Relaxed crystal structures

Mn4Ni3Pd5 (Pmmm), relaxed in PBE:
{"group": "Pmmm", "cell": {"a": 3.857, "b": 3.865, "c": 11.048}, "sites": [["Mn", "1a", 0, 0, 0], ["Mn", "1f", 0.5, 0.5, 0], ["Mn", "2q", 0, 0, 0.3408], ["Ni", "2t", 0.5, 0.5, 0.341], ["Ni", "1d", 0.5, 0, 0.5], ["Pd", "1g", 0, 0.5, 0.5], ["Pd", "2r", 0, 0.5, 0.1711], ["Pd", "2s", 0.5, 0, 0.1712]]}
